Relaxed structures: ZrSSe on Mo0.25W0.75Te2

In the stack, the two sheets are strained by up to about 3% to share a cell.

The stack (Mo4S13Se13Te32W12Zr13), relaxed in r2SCAN+rVV10:
87
Lattice="13.8247 0 0 -6.9123 11.9725 0 0 0 24.2519" pbc="T T F"
Te 0 1.992 6.967
Te 3.457 1.997 6.97
Te 6.913 1.994 6.964
Te 10.369 1.996 6.971
Te -1.733 4.989 6.963
Te 1.732 4.989 6.964
Te 5.182 4.99 6.965
Te 8.642 4.99 6.965
Te -3.458 7.979 6.961
Te 0 7.98 6.964
Te 3.458 7.976 6.963
Te 6.911 7.981 6.97
Te -5.188 10.978 6.965
Te -1.724 10.979 6.961
Te 1.727 10.977 6.962
Te 5.188 10.976 6.966
Mo 0 0.001 8.802
Mo 6.916 0.001 8.794
W -1.724 2.996 8.8
W 1.723 2.995 8.8
W 5.192 2.996 8.8
W 8.637 2.998 8.8
W -0.002 5.978 8.794
Mo 3.456 5.983 8.799
W 6.911 5.981 8.8
Mo 10.365 5.988 8.796
W -5.182 8.985 8.797
W -1.733 8.983 8.789
W 1.734 8.979 8.792
W 5.178 8.981 8.8
W -3.454 11.969 8.796
W 3.458 11.966 8.799
Te -0.001 1.994 10.64
Te 3.461 1.996 10.632
Te 6.918 1.99 10.636
Te 10.368 1.995 10.634
Te -1.737 4.994 10.631
Te 1.726 4.989 10.634
Te 5.181 4.989 10.64
Te 8.641 4.995 10.638
Te -3.456 7.986 10.625
Te -0.003 7.98 10.614
Te 3.453 7.972 10.633
Te 6.912 7.984 10.633
Te -5.182 10.981 10.635
Te -1.718 10.977 10.623
Te 1.727 10.969 10.628
Te 5.188 10.973 10.639
Se 12.008 0.785 14.282
Se 1.903 1.704 14.285
Se 5.622 2.628 14.285
Se 9.35 3.545 14.284
Se -0.747 4.466 14.289
Se 2.973 5.393 14.286
Se 6.692 6.307 14.283
Se -3.411 7.224 14.295
Se 0.313 8.155 14.301
Se 4.034 9.077 14.286
Se 7.751 9.989 14.287
Se -2.355 10.913 14.297
Se 1.37 11.842 14.292
Zr 0.308 0.17 15.867
Zr 4.032 1.092 15.868
Zr 7.756 2.013 15.868
Zr 11.475 2.932 15.865
Zr 1.372 3.852 15.868
Zr 5.095 4.775 15.868
Zr 8.817 5.695 15.869
Zr -1.287 6.616 15.87
Zr 2.437 7.535 15.868
Zr 6.159 8.458 15.867
Zr -3.945 9.381 15.869
Zr -0.218 10.302 15.872
Zr 3.502 11.222 15.865
S 6.158 0.481 17.207
S 9.882 1.4 17.206
S -0.224 2.316 17.206
S 3.501 3.24 17.207
S 7.222 4.16 17.206
S -2.879 5.079 17.206
S 0.844 6 17.207
S 4.565 6.924 17.207
S 8.285 7.842 17.206
S -1.817 8.765 17.206
S 1.906 9.689 17.206
S 5.625 10.609 17.206
S -4.479 11.528 17.207
